Relaxed structures from a DFT study of gaseous CoBr; name: cobalt monobromide

They can include metastable forms and fragments. An ion may have rearranged or come apart. Learned potentials proposed many of the starting structures.

The neutral form of CoBr (1 Br and 1 Co atoms, triplet), relaxed in ωB97X-D3(BJ):
2
pbc="F F F"
Co 0.609 0.923 0.168
Br -0.609 -0.923 -0.168

The cation of CoBr (1 Br and 1 Co atoms, charge +1, quartet), relaxed in ωB97X-D3(BJ):
2
pbc="F F F"
Co 0.6 0.89 0.185
Br -0.6 -0.89 -0.185

The anion of CoBr (1 Br and 1 Co atoms, charge -1, quartet), relaxed in ωB97X-D3(BJ):
2
pbc="F F F"
Co 0.629 1.005 0.161
Br -0.629 -1.005 -0.161
